Relaxed point defects in MgSiO3 (P21/c)

Each is one defect in a periodic cell, named by the atoms that it adds and removes. Nearby atoms may have rearranged, and its site needn't be the most stable one. Unless it was free, the lattice is the bulk crystal's, which may come from another functional.

One interstitial Ni atom (Mg16NiO48Si16, charge +2, atomic moments summing to 2 μB), loosely relaxed in r2SCAN:
81
Lattice="8.1878 0 5.0277 1.1867 8.8098 -5.0276 -1.1867 8.8098 5.0276" pbc="T T T"
Mg 2.927 8.92 -2.718
O 1.407 11.524 -1.692
O 3.834 7.441 -1.626
O 1.452 5.856 -1.273
Si 5.406 7.414 -1.275
O 1.565 8.964 -1.28
O 6.168 8.789 -1.015
Si 0.717 10.238 -0.855
Mg 2.316 4.321 -0.244
Mg 2.366 7.467 -0.179
Mg 2.303 13.071 -0.244
O 5.704 6.3 -0.1
O 3.685 11.276 0.067
Mg 6.988 10.183 0.219
O 0.874 1.685 0.837
O 0.781 10.485 0.813
O 3.204 5.818 0.881
Si 8.684 7.364 0.888
O 3.173 14.604 0.874
O 3.28 8.79 1.018
O 0.963 4.239 1.225
Si 4.787 5.771 1.186
O 0.786 7.439 1.226
O 0.96 13.066 1.219
Si 4.731 14.518 1.215
O 0.894 16.219 1.233
O 7.826 8.648 1.265
Si 3.971 10.199 1.286
O 7.93 11.757 1.308
O 5.477 4.375 1.508
O 5.49 13.163 1.467
O 5.551 10.186 1.645
Si 0.137 2.956 1.674
O 7.978 6.096 1.724
Si 0.127 11.79 1.659
Mg 1.757 5.729 2.311
Mg 1.684 8.952 2.257
Mg 1.76 14.579 2.328
O 5.101 6.879 2.392
O 5.075 15.675 2.394
O 3.08 1.914 2.584
O 3.073 10.742 2.581
Mg 6.43 3.084 2.722
Mg 6.48 8.678 2.733
Mg 6.403 11.834 2.693
O 2.555 7.38 3.341
O 0.252 11.557 3.322
Si 8.064 5.85 3.382
Si 8.068 14.598 3.374
O 2.722 4.42 3.522
O 2.716 13.263 3.486
Si 4.129 7.37 3.599
O 0.268 5.791 3.724
O 0.343 8.982 3.744
Si 3.397 3.007 3.808
O 7.22 4.572 3.809
O 7.318 10.198 3.807
Si 3.382 11.849 3.764
O 7.195 13.341 3.789
O 7.364 1.513 3.859
O 4.98 2.972 4.128
O 4.804 8.784 4.055
O 4.96 11.808 4.123
O 7.322 7.122 4.219
Si -0.423 10.304 4.204
O 7.406 15.895 4.244
Mg 1.139 7.425 4.8
O 4.414 6.424 4.971
O 2.465 11.356 5.082
Mg 5.878 10.298 5.193
Mg 5.919 4.45 5.281
Mg 5.862 13.338 5.252
Si 7.415 7.325 5.875
Ni 4.315 8.262 5.937
O 2.266 8.797 5.956
O 6.392 8.533 6.291
Si 2.764 10.31 6.291
O 6.727 11.799 6.33
O 4.37 10.193 6.594
O 6.754 6.045 6.736
Mg 5.556 8.67 8.123

One interstitial Ni atom (Mg16NiO48Si16, charge +4), loosely relaxed in r2SCAN:
81
Lattice="8.1878 0 5.0277 1.1867 8.8098 -5.0276 -1.1867 8.8098 5.0276" pbc="T T T"
Mg 2.83 8.957 -2.659
O 1.422 11.519 -1.663
O 3.842 7.52 -1.608
O 1.456 5.872 -1.278
Si 5.419 7.479 -1.29
O 1.618 8.981 -1.135
O 6.184 8.831 -0.976
Si 0.741 10.26 -0.79
Mg 2.302 4.335 -0.239
O 5.73 6.302 -0.181
Mg 2.322 7.395 -0.181
Mg 2.282 13.079 -0.222
O 3.728 11.007 0.004
Mg 7.036 10.194 0.24
O 0.872 1.686 0.87
O 3.23 5.875 0.916
Si 8.727 7.374 0.854
O 0.797 10.505 0.881
O 3.169 14.617 0.881
Si 4.836 5.8 1.145
Si 4.741 14.593 1.147
O 0.988 4.24 1.244
O 0.709 7.524 1.167
O 0.932 16.241 1.239
O 7.904 8.672 1.26
O 7.945 11.778 1.317
O 0.972 13.088 1.26
Si 4.062 10.276 1.405
O 5.492 13.231 1.431
O 5.517 4.411 1.503
O 3.443 8.733 1.509
Si 0.145 2.97 1.704
O 8.007 6.101 1.683
O 5.63 10.21 1.743
Si 0.139 11.823 1.714
Mg 1.467 8.994 2.243
O 5.149 6.984 2.305
Mg 1.78 14.609 2.336
O 5.099 15.854 2.286
Mg 1.815 5.637 2.375
O 3.118 1.794 2.522
O 3.11 10.945 2.549
Mg 6.444 11.891 2.698
Mg 6.466 3.137 2.751
Mg 6.644 8.644 2.761
Si 3.917 7.828 2.951
Si 8.078 5.85 3.339
O 2.443 7.357 3.278
Si 8.089 14.605 3.348
O 0.265 11.566 3.37
O 2.7 4.289 3.573
O 2.728 13.371 3.568
O 0.282 5.774 3.709
O 7.359 1.521 3.832
Si 3.408 2.882 3.792
O 7.252 4.582 3.815
O 0.307 8.983 3.803
Si 3.424 11.97 3.79
O 7.227 13.354 3.786
O 7.354 10.187 3.852
O 4.668 8.893 4.016
O 4.991 2.929 4.107
O 7.312 7.126 4.142
O 4.999 11.879 4.137
Si -0.446 10.321 4.24
O 7.437 15.913 4.212
Mg 1.127 7.37 4.769
O 4.39 6.593 4.971
O 2.508 11.39 5.082
Mg 5.921 10.4 5.178
Mg 5.934 4.446 5.264
Mg 5.928 13.394 5.267
Ni 4.335 8.252 5.734
O 2.469 8.733 5.72
Si 7.367 7.282 5.792
O 6.242 8.465 6.152
Si 2.79 10.282 6.209
O 6.742 11.819 6.36
O 4.395 10.035 6.502
O 6.761 6.034 6.705
Mg 5.526 8.67 8.096

One interstitial Ni atom (Mg16NiO48Si16, charge +1, atomic moments summing to 1 μB), loosely relaxed in r2SCAN:
81
Lattice="8.1878 0 5.0277 1.1867 8.8098 -5.0276 -1.1867 8.8098 5.0276" pbc="T T T"
Mg 2.915 8.939 -2.732
O 1.392 11.526 -1.703
O 3.829 7.428 -1.646
O 1.466 5.849 -1.285
Si 5.406 7.405 -1.31
O 1.56 8.968 -1.285
O 6.14 8.79 -1.029
Si 0.707 10.24 -0.857
Mg 2.284 13.081 -0.253
Mg 2.326 4.319 -0.243
Mg 2.375 7.464 -0.189
O 5.708 6.305 -0.123
O 3.677 11.299 0.099
Mg 6.986 10.172 0.209
O 0.853 1.69 0.828
O 0.799 10.496 0.805
O 3.197 14.596 0.85
O 3.221 5.822 0.876
Si 8.671 7.378 0.872
O 3.277 8.801 0.994
O 0.962 4.244 1.219
Si 4.805 5.808 1.187
O 0.84 7.403 1.227
O 0.966 13.065 1.225
Si 4.773 14.501 1.163
O 0.883 16.221 1.22
O 7.812 8.653 1.28
Si 3.969 10.2 1.297
O 7.919 11.774 1.298
O 5.498 4.419 1.521
O 5.472 13.136 1.537
Si 0.125 2.964 1.662
O 7.98 6.103 1.72
O 5.549 10.18 1.65
Si 0.129 11.785 1.658
Mg 1.764 5.737 2.309
Mg 1.724 8.915 2.278
Mg 1.779 14.575 2.316
O 5.111 6.929 2.375
O 5.069 15.664 2.356
O 3.061 1.929 2.618
O 3.082 10.713 2.613
Mg 6.417 3.097 2.72
Mg 6.456 8.669 2.747
Mg 6.409 11.832 2.713
O 0.249 11.545 3.32
Si 8.073 5.852 3.381
O 2.603 7.341 3.365
Si 8.056 14.64 3.372
O 2.677 4.404 3.507
O 2.714 13.245 3.481
O 0.259 5.816 3.728
Si 4.181 7.288 3.69
Si 3.381 3.017 3.829
O 7.236 4.569 3.81
O 0.382 8.983 3.751
O 7.308 10.202 3.813
Si 3.387 11.839 3.784
O 7.201 13.369 3.794
O 7.36 1.484 3.852
O 4.965 2.985 4.147
O 4.842 8.719 4.123
O 4.964 11.788 4.145
O 7.356 7.127 4.226
Si -0.428 10.283 4.194
O 7.383 15.936 4.227
O 4.534 6.096 4.829
Mg 1.167 7.435 4.814
O 2.473 11.371 5.108
Mg 5.849 10.233 5.238
Mg 5.884 4.478 5.266
Mg 5.866 13.326 5.255
Si 7.456 7.36 5.886
Ni 4.031 8.187 5.876
O 2.155 8.875 6.001
O 6.554 8.622 6.311
Si 2.783 10.34 6.34
O 6.734 11.805 6.328
O 6.759 6.087 6.738
O 4.375 10.326 6.672
Mg 5.449 8.741 7.953

One interstitial Ni atom (Mg16NiO48Si16, charge +3, atomic moments summing to 1 μB), loosely relaxed in r2SCAN:
81
Lattice="8.1878 0 5.0277 1.1867 8.8098 -5.0276 -1.1867 8.8098 5.0276" pbc="T T T"
Mg 2.92 8.925 -2.717
O 1.425 11.535 -1.673
O 3.847 7.483 -1.591
O 1.46 5.854 -1.282
Si 5.431 7.453 -1.298
O 1.657 8.993 -1.177
O 6.179 8.818 -0.986
Si 0.763 10.257 -0.815
Mg 2.315 4.324 -0.23
O 5.744 6.285 -0.174
Mg 2.339 7.394 -0.2
Mg 2.278 13.103 -0.23
O 3.723 11.058 0.016
Mg 7.026 10.195 0.228
O 0.857 1.697 0.846
O 3.237 5.869 0.913
Si 8.705 7.372 0.86
O 0.813 10.494 0.862
O 3.164 14.61 0.887
Si 4.841 5.791 1.144
O 0.996 4.248 1.247
O 0.783 7.469 1.167
O 0.967 13.075 1.249
Si 4.738 14.566 1.165
O 0.904 16.214 1.243
O 7.881 8.67 1.265
O 7.945 11.795 1.313
Si 4.065 10.29 1.395
O 5.516 4.399 1.503
O 3.454 8.739 1.475
O 5.478 13.197 1.453
Si 0.147 2.977 1.691
O 7.988 6.099 1.693
O 5.634 10.221 1.722
Si 0.137 11.806 1.698
Mg 1.473 8.986 2.238
O 5.148 6.974 2.295
Mg 1.778 14.593 2.336
O 5.091 15.804 2.305
Mg 1.8 5.684 2.362
O 3.118 1.877 2.546
O 3.113 10.926 2.558
Mg 6.456 3.132 2.749
Mg 6.451 11.886 2.704
Mg 6.626 8.653 2.776
Si 3.935 7.855 2.932
O 2.462 7.401 3.299
Si 8.077 5.854 3.35
O 0.262 11.554 3.353
Si 8.085 14.627 3.352
O 2.702 4.347 3.587
O 2.732 13.351 3.568
O 0.279 5.805 3.717
O 7.336 1.533 3.828
Si 3.408 2.937 3.801
O 7.241 4.589 3.817
O 0.259 8.971 3.757
O 7.37 10.193 3.841
Si 3.427 11.949 3.805
O 7.23 13.365 3.785
O 4.712 8.871 3.978
O 4.99 2.96 4.123
O 5.006 11.858 4.142
O 7.34 7.14 4.162
Si -0.464 10.314 4.22
O 7.413 15.921 4.216
Mg 1.13 7.412 4.796
O 4.408 6.52 4.985
O 2.509 11.374 5.084
Mg 5.914 10.342 5.188
Mg 5.917 4.479 5.27
Mg 5.924 13.375 5.263
Ni 4.327 8.193 5.713
Si 7.413 7.322 5.82
O 2.219 8.772 5.876
O 6.383 8.534 6.202
Si 2.747 10.255 6.231
O 6.74 11.803 6.35
O 4.359 10 6.482
O 6.774 6.062 6.713
Mg 5.517 8.689 8.046

One interstitial Ni atom (Mg32NiO96Si32), relaxed in r2SCAN:
161
Lattice="7.0011 0 10.0553 9.3746 8.8098 0.0001 -9.3746 8.8098 -0.0001" pbc="T T T"
O -5.692 11.292 0.08
O 3.67 11.319 0.091
Mg -2.324 4.522 0.241
Mg -2.383 10.156 0.184
Mg 6.994 10.159 0.168
Mg -2.343 13.31 0.211
O 0.817 1.692 0.788
O 0.801 10.494 0.786
O 3.225 5.815 0.898
Si -0.699 7.371 0.873
O 3.211 14.6 0.87
Si -0.731 16.177 0.858
O -6.087 8.802 0.988
O 3.299 8.798 0.981
O 0.976 4.245 1.229
Si -4.586 5.785 1.216
Si 4.804 5.795 1.239
O 0.879 7.386 1.241
O 0.947 13.045 1.199
O 0.848 16.191 1.207
O -1.456 2.983 1.275
O 7.798 8.649 1.276
O -1.55 8.653 1.279
Si -5.398 10.202 1.288
Si 3.979 10.206 1.275
O -1.474 11.787 1.272
O 5.483 4.385 1.522
O 5.485 13.195 1.518
Si 0.123 2.964 1.641
O -3.819 10.199 1.635
O 5.561 10.215 1.605
Si 0.106 11.767 1.633
O -1.397 6.102 1.733
O -1.416 14.905 1.724
Mg 1.786 5.761 2.329
Mg -7.637 8.875 2.28
Mg 1.749 8.911 2.293
Mg 1.754 14.523 2.295
O -4.284 6.875 2.413
O 5.107 6.882 2.446
O 3.086 1.901 2.609
O 3.079 10.695 2.584
Mg -2.891 8.66 2.724
Mg 6.445 8.698 2.726
Mg -2.979 11.849 2.69
Mg 6.409 11.848 2.686
O 0.221 2.7 3.296
O 0.215 11.516 3.289
O 2.594 16.083 3.271
Si -1.298 5.83 3.391
Si 8.059 5.83 3.382
O 2.631 7.397 3.411
O 2.717 4.427 3.481
O 2.679 13.181 3.479
Si 4.211 7.406 3.748
O 0.386 8.966 3.743
O 0.263 14.607 3.741
Si 4.161 16.11 3.739
Si 3.375 3.016 3.796
O -2.144 4.543 3.794
O 7.198 4.555 3.795
O 0.284 5.82 3.751
O 9.789 8.963 3.762
O -2.046 10.228 3.783
O 7.334 10.205 3.788
Si 3.383 11.789 3.784
O 4.899 8.812 4.028
O 4.956 2.981 4.15
O -4.328 8.686 4.052
O 4.965 11.771 4.115
O -1.98 7.106 4.245
O 7.382 7.105 4.245
Si -0.467 10.246 4.151
Si 8.914 10.237 4.157
Mg 1.153 4.319 4.808
Mg 10.593 7.431 4.828
Mg 1.192 7.458 4.849
Mg 1.149 13.096 4.794
O 4.536 14.923 4.87
O 4.514 6.328 4.963
O 2.428 2.608 5.125
O 2.489 11.281 5.094
Mg 5.847 4.524 5.25
Mg -3.497 10.22 5.23
Mg 5.816 10.151 5.203
Mg 5.846 13.283 5.231
Ni 3.774 17.467 5.379
O -0.374 10.512 5.807
O 9.005 10.501 5.816
O 2.038 5.826 5.929
Si -1.891 7.383 5.901
Si 7.488 7.371 5.9
O 2.042 14.61 5.904
O 2.109 8.795 6.025
O 11.436 8.871 6.133
Si 3.627 14.557 6.236
O 6.74 3.013 6.311
Si 3.617 5.82 6.271
O -0.311 7.393 6.266
O 9.071 7.392 6.261
O 6.631 8.648 6.315
O -2.714 8.685 6.328
Si 2.796 10.201 6.307
Si 12.131 10.359 6.341
O 6.73 11.785 6.3
O -0.196 13.061 6.258
O 9.16 13.059 6.263
O 4.311 4.42 6.563
O 4.377 10.205 6.642
O 4.285 13.144 6.558
O 4.357 1.565 6.724
Si -1.052 11.786 6.671
Si 8.31 11.775 6.667
O 6.771 14.928 6.748
O 6.798 6.101 6.762
Mg 0.559 8.912 7.326
Mg 0.593 5.768 7.364
Mg 9.988 5.753 7.361
Mg 9.898 8.907 7.361
O 3.921 6.906 7.475
O 3.924 15.626 7.471
O 1.9 10.721 7.613
O 11.23 10.8 7.645
Mg 5.22 11.84 7.725
Mg 5.239 3.099 7.755
Mg 5.258 8.697 7.761
Mg 14.646 8.725 7.759
O 8.414 2.708 8.327
O 8.4 11.506 8.326
Si 6.897 5.848 8.419
O 1.441 7.4 8.443
O 10.822 7.382 8.441
Si 6.867 14.651 8.403
O 1.517 13.214 8.54
O 1.514 4.451 8.558
O 6.141 1.427 8.825
O 6.042 4.575 8.849
O 8.477 5.82 8.781
Si 3.02 7.409 8.783
Si 12.408 7.38 8.764
O -0.803 8.965 8.772
O 8.554 8.95 8.788
O 6.127 10.22 8.818
Si 2.201 11.806 8.823
O 6.021 13.366 8.817
O 8.448 14.633 8.765
Si 11.574 11.862 8.861
O 13.091 8.795 9.034
O 3.706 8.815 9.07
Si 7.722 1.434 9.186
O 3.78 3.016 9.18
Si 7.704 10.237 9.186
O 3.78 11.785 9.163
O 6.204 7.119 9.272
O 6.17 15.921 9.257
Mg 9.344 4.296 9.842
Mg 9.312 13.108 9.817
Mg -0.001 7.446 9.875
Mg 9.387 7.442 9.882
O 3.327 6.31 9.977
O 12.703 6.313 9.992

One interstitial S atom (Mg16O48SSi16, charge -2), loosely relaxed in r2SCAN:
81
Lattice="8.1878 0 5.0277 1.1867 8.8098 -5.0276 -1.1867 8.8098 5.0276" pbc="T T T"
Mg 2.946 8.923 -2.763
O 1.417 11.507 -1.779
O 3.831 7.421 -1.62
Si 5.425 7.387 -1.318
O 1.597 8.994 -1.3
O 1.451 5.79 -1.155
O 6.181 8.777 -1.141
Si 0.705 10.259 -0.914
Mg 2.405 4.281 -0.235
Mg 2.349 7.472 -0.169
Mg 2.305 13.104 -0.237
O 5.659 6.396 -0.033
O 3.676 11.19 -0.033
Mg 7.064 10.043 0.127
O 0.829 10.584 0.721
O 0.812 1.572 0.751
O 3.213 5.819 0.912
O 3.189 14.597 0.896
O 3.355 8.762 0.993
Si 8.642 7.28 1.06
O 1.236 3.993 1.243
Si 4.792 5.805 1.236
O 0.91 7.56 1.248
Si 4.031 10.179 1.22
O 7.945 11.591 1.168
O 0.972 13.097 1.247
Si 4.767 14.532 1.205
O 7.816 8.616 1.318
O 0.875 16.2 1.298
O 5.499 4.394 1.426
O 5.386 13.07 1.367
O 5.6 10.18 1.549
Si 0.142 2.884 1.582
Si 0.107 11.811 1.602
O 7.949 6.107 1.967
Mg 1.703 5.733 2.303
Mg 1.829 8.926 2.312
Mg 1.757 14.591 2.347
O 3.055 1.886 2.47
O 5.1 6.833 2.485
O 3.115 10.765 2.486
O 5.081 15.51 2.472
Mg 6.43 3.05 2.577
Mg 6.468 11.858 2.592
Mg 6.52 8.627 2.82
O 0.214 11.526 3.252
O 2.615 7.36 3.393
Si 8.053 14.719 3.409
O 2.718 4.388 3.511
O 2.717 13.239 3.478
Si 8.022 5.855 3.581
O 7.367 1.413 3.713
Si 3.35 2.942 3.7
O 7.166 4.506 3.725
Si 4.184 7.404 3.743
O 7.333 10.268 3.692
Si 3.419 11.831 3.711
O 7.278 13.278 3.674
O 0.292 5.818 3.84
O 0.535 9.034 3.765
O 4.938 2.865 3.979
O 4.824 8.846 3.96
O 4.989 11.849 4.028
Si -0.437 10.229 4.114
O 7.419 7.25 4.234
O 7.16 15.37 4.699
Mg 1.163 7.416 4.823
Mg 5.676 4.338 5.016
O 4.455 6.332 4.962
Mg 5.788 10.304 5.048
O 2.516 11.25 4.99
Mg 6.01 13.533 5.189
O 2.164 8.742 5.993
O 6.677 8.937 5.997
Si 7.452 7.532 6.085
Si 2.805 10.18 6.215
O 6.732 11.876 6.227
S 7.133 5.464 6.314
O 4.379 10.258 6.545
Mg 5.384 8.777 7.572
O 6.809 7.467 7.77

One interstitial S atom (Mg16O48SSi16), loosely relaxed in r2SCAN:
81
Lattice="8.1878 0 5.0277 1.1867 8.8098 -5.0276 -1.1867 8.8098 5.0276" pbc="T T T"
Mg 3.016 9.026 -2.703
O 1.414 11.43 -1.774
O 3.863 7.473 -1.565
O 1.592 8.892 -1.338
Si 5.444 7.442 -1.245
O 1.498 5.937 -1.086
O 6.11 8.859 -0.991
Si 0.708 10.144 -0.94
Mg 2.462 13.118 -0.287
Mg 2.361 4.338 -0.178
O 5.747 6.35 -0.051
Mg 2.402 7.487 -0.123
O 3.707 11.284 0.001
Mg 7.007 10.268 0.127
O 0.861 1.759 0.735
O 0.774 10.174 0.755
O 3.292 5.798 0.924
Si 8.727 7.599 0.889
O 1.008 12.548 0.854
O 3.197 14.63 0.932
O 3.343 8.792 1.004
Si 4.873 5.793 1.246
O 7.886 8.908 1.205
Si 3.996 10.221 1.237
O 7.93 11.854 1.232
O 0.932 16.463 1.23
O 0.994 4.269 1.264
O 0.9 7.389 1.322
S -0.066 13.864 1.298
Si 4.794 14.624 1.252
O 5.596 4.393 1.484
O 5.458 13.197 1.467
Si 0.126 2.981 1.62
O 5.569 10.25 1.573
Si 0.045 11.424 1.561
O 7.921 6.599 1.989
Mg 1.797 5.783 2.332
Mg 1.792 8.899 2.32
O 3.119 1.953 2.535
O 5.141 6.856 2.473
O 3.059 10.753 2.51
Mg 1.84 14.777 2.46
O 5.107 15.695 2.467
Mg 6.473 8.683 2.635
Mg 6.406 11.846 2.624
Mg 6.477 3.064 2.676
O 0.243 11.422 3.196
O 2.646 7.382 3.425
O 2.639 13.231 3.437
O 2.773 4.44 3.476
Si 8.118 5.95 3.521
Si 8.062 14.663 3.454
Si 3.441 3.022 3.748
Si 4.227 7.399 3.748
O 0.391 8.941 3.738
O 7.316 10.189 3.734
Si 3.361 11.834 3.72
O 7.174 13.358 3.674
O 7.341 1.447 3.771
O 7.268 4.622 3.787
O 0.283 5.8 3.794
O 4.894 8.823 3.96
O 4.939 11.796 4.045
O 5.013 3.036 4.086
Si -0.459 10.223 4.144
O 7.389 15.98 4.281
O 7.357 7.14 4.397
Mg 1.201 7.477 4.86
O 4.512 6.355 4.99
O 2.497 11.324 5.05
Mg 5.883 4.584 5.239
Mg 5.787 10.074 5.151
Mg 5.893 13.184 5.161
Si 7.5 7.404 6.016
O 2.161 8.821 5.994
O 6.677 11.521 6.214
Si 2.827 10.236 6.254
O 6.62 8.676 6.373
O 4.388 10.234 6.616
O 6.796 6.136 6.831
Mg 5.27 8.735 7.774

One interstitial S atom (Mg16O48SSi16, charge +2), loosely relaxed in r2SCAN:
81
Lattice="8.1878 0 5.0277 1.1867 8.8098 -5.0276 -1.1867 8.8098 5.0276" pbc="T T T"
Mg 2.927 8.907 -2.738
O 1.399 11.454 -1.752
O 3.827 7.398 -1.624
O 1.467 5.84 -1.209
Si 5.389 7.477 -1.223
O 1.597 8.921 -1.236
O 6.031 8.905 -0.952
Si 0.723 10.184 -0.858
Mg 1.068 12.974 -0.481
Mg 2.377 4.263 -0.22
O 3.797 10.795 -0.165
O 5.699 6.35 -0.061
Mg 2.395 7.415 -0.144
Mg 7.073 10.158 0.218
S 3.286 13.015 0.384
O 0.836 1.645 0.79
O 0.848 10.658 0.751
Si 8.675 7.39 0.891
O 3.402 14.619 0.902
O 3.234 5.757 0.95
O 3.379 8.615 1.124
O 0.868 7.426 1.243
O 0.898 16.171 1.218
O 1.05 4.209 1.305
Si 4.824 5.801 1.252
O 7.881 8.692 1.325
Si 4.08 10.033 1.269
O 7.962 11.799 1.267
Si 5.068 14.744 1.322
O 0.703 13.19 1.397
O 5.503 4.388 1.513
Si 0.162 2.926 1.618
O 5.636 10.2 1.636
O 5.723 13.347 1.634
O 7.966 6.14 1.741
Si 0.038 11.78 1.732
Mg 1.743 5.801 2.323
Mg 1.788 8.897 2.326
O 3.11 2.091 2.378
O 3.144 10.746 2.445
Mg 1.713 14.616 2.402
O 5.137 6.87 2.468
O 5.161 15.843 2.49
Mg 6.423 3.055 2.679
Mg 6.471 11.824 2.687
Mg 6.495 8.669 2.756
O 0.21 11.497 3.349
Si 8.027 14.808 3.328
Si 8.089 5.862 3.393
O 2.714 13.225 3.406
O 2.635 7.32 3.453
O 0.239 5.917 3.717
Si 4.225 7.431 3.729
O 0.383 8.947 3.716
Si 3.431 11.823 3.67
O 7.327 1.41 3.796
Si 3.508 2.778 3.771
O 7.261 4.56 3.781
O 7.337 10.207 3.809
O 2.762 4.307 3.862
O 7.387 13.403 3.851
O 4.859 8.863 3.988
O 5.041 2.971 4.147
O 5.004 11.851 4.06
O 7.385 7.148 4.227
Si -0.474 10.208 4.164
O 7.331 15.991 4.246
Mg 1.17 7.499 4.817
O 2.528 11.249 4.938
O 4.601 6.392 4.968
Mg 5.958 4.499 5.231
Mg 5.799 10.181 5.176
Mg 5.854 13.321 5.25
Si 7.485 7.443 5.87
O 2.113 8.793 6.014
Si 2.816 10.216 6.179
O 6.63 8.711 6.298
O 6.682 11.751 6.294
O 4.369 10.233 6.605
O 6.76 6.175 6.722
Mg 5.234 8.79 7.744

One interstitial S atom (Mg16O48SSi16, charge +4), loosely relaxed in r2SCAN:
81
Lattice="8.1878 0 5.0277 1.1867 8.8098 -5.0276 -1.1867 8.8098 5.0276" pbc="T T T"
Mg 2.888 8.809 -2.659
O 1.419 11.418 -1.722
O 3.858 7.396 -1.582
O 1.49 5.802 -1.277
O 1.579 8.863 -1.211
Si 5.404 7.449 -1.091
O 6.037 8.892 -0.809
Si 0.756 10.156 -0.813
Mg 2.28 4.262 -0.253
O 3.464 10.903 -0.218
Mg 2.23 13.229 -0.219
Mg 2.399 7.356 -0.147
O 5.681 6.288 0.031
Mg 7.15 10.057 0.276
S 5.136 12.413 0.695
O 0.902 1.632 0.782
O 0.836 10.464 0.823
O 3.174 5.71 0.933
Si 8.665 7.368 0.916
O 3.202 14.748 0.895
O 3.44 8.622 1.092
O 0.737 4.238 1.153
O 0.877 7.405 1.225
Si 3.841 10.129 1.182
O 0.878 16.219 1.24
Si 4.753 5.69 1.294
O 7.951 11.603 1.321
O 1.002 13.053 1.251
O 7.802 8.623 1.402
O 5.405 10.856 1.382
O 6.094 13.272 1.36
O 5.424 4.258 1.521
Si 0.137 11.772 1.634
Si 0.164 2.823 1.669
O 7.976 6.083 1.729
Mg 1.695 5.778 2.285
Mg 1.679 8.921 2.271
O 3.075 1.696 2.38
O 3.033 10.778 2.431
Mg 1.832 14.519 2.387
O 5.084 6.728 2.53
Mg 6.508 3.032 2.629
O 5.138 15.821 2.591
Mg 6.7 11.781 2.945
Mg 6.651 8.401 2.96
O 0.213 11.535 3.302
O 2.427 4.244 3.368
Si 8.116 5.785 3.355
O 2.555 7.421 3.369
Si 8.028 14.722 3.431
Si 3.022 2.804 3.539
Si 4.15 7.535 3.609
O 2.695 13.159 3.572
O 7.279 4.48 3.737
O 0.237 5.858 3.741
O 0.33 8.968 3.707
O 4.896 8.967 3.702
Si 3.407 11.752 3.731
O 7.304 1.465 3.832
O 7.365 10.12 3.816
O 7.217 13.422 3.833
O 5.001 11.79 4.033
Si -0.468 10.267 4.139
O 4.57 3.132 4.283
O 7.371 6.999 4.29
O 7.358 15.994 4.279
Mg 0.993 7.434 4.705
O 2.557 10.998 4.95
O 4.407 6.812 5.073
Mg 5.824 10.154 5.167
Mg 5.8 13.332 5.242
Mg 6.774 4.637 5.568
Si 7.489 7.431 5.918
O 2.442 8.475 5.986
Si 3.24 6.941 6.164
Si 2.929 10.051 6.194
O 6.757 11.793 6.238
O 6.62 8.701 6.279
O 4.439 10.162 6.681
O 6.794 6.195 6.816
Mg 5.335 8.693 7.844

One interstitial S atom (Mg16O48SSi16, charge -1, atomic moments summing to 0.8 μB), loosely relaxed in r2SCAN:
81
Lattice="8.1878 0 5.0277 1.1867 8.8098 -5.0276 -1.1867 8.8098 5.0276" pbc="T T T"
Mg 3.015 8.936 -2.712
O 1.426 11.489 -1.767
O 3.833 7.379 -1.606
Si 5.404 7.408 -1.261
O 1.633 8.935 -1.303
O 1.494 5.87 -1.188
O 6.067 8.836 -1.016
Si 0.752 10.195 -0.922
Mg 2.325 4.3 -0.222
Mg 2.382 7.43 -0.163
Mg 2.416 13.089 -0.244
O 5.693 6.33 -0.041
O 3.724 11.253 -0.014
Mg 7.018 10.297 0.052
O 0.882 1.791 0.731
O 0.85 10.366 0.74
O 3.217 5.781 0.895
Si 8.719 7.549 0.897
O 3.231 14.622 0.913
O 3.367 8.751 0.974
O 8.038 9.002 0.996
Si 4.791 5.733 1.227
Si 4.018 10.181 1.205
O 7.937 11.869 1.222
O 1.199 12.815 1.225
O 0.95 16.345 1.239
O 0.981 4.296 1.255
Si 4.808 14.605 1.258
O 5.448 4.288 1.4
O 0.929 7.401 1.367
O 5.599 10.228 1.531
O 5.484 13.181 1.475
Si 0.132 2.998 1.611
Si 0.163 11.64 1.591
O 7.777 7.165 2.337
Mg 1.817 8.917 2.323
Mg 1.76 14.571 2.33
Mg 1.793 5.78 2.358
O 3.136 1.946 2.517
O 5.079 6.714 2.489
Mg 6.574 8.735 2.548
O 3.08 10.7 2.488
O 5.117 15.646 2.496
Mg 6.496 3.079 2.621
Mg 6.444 11.824 2.606
O 0.258 11.511 3.255
O 2.739 4.426 3.488
Si 8.078 5.939 3.47
O 2.674 7.407 3.451
O 2.727 13.201 3.508
Si 8.052 14.661 3.487
O 7.36 1.499 3.71
Si 3.437 3.019 3.732
O 7.221 4.592 3.745
Si 4.266 7.375 3.749
O 7.367 10.186 3.717
Si 3.371 11.759 3.717
O 7.185 13.335 3.706
O 0.271 5.791 3.844
O 0.426 8.99 3.753
O 5.009 8.772 3.92
O 4.96 11.691 4.007
O 5.01 3.047 4.059
Si -0.454 10.264 4.133
O 7.417 16.042 4.197
O 7.334 6.939 4.575
Mg 1.212 7.472 4.866
O 4.53 6.356 5.017
O 2.511 11.214 5.019
Mg 5.684 13.193 5.013
Mg 5.915 4.629 5.231
Mg 5.881 10.044 5.171
O 2.188 8.767 6.038
Si 7.521 7.359 6.095
O 6.781 11.581 6.21
Si 2.855 10.188 6.264
S 7.314 14.168 6.307
O 6.671 8.663 6.417
O 4.426 10.196 6.599
O 6.799 6.1 6.887
Mg 5.319 8.698 7.827
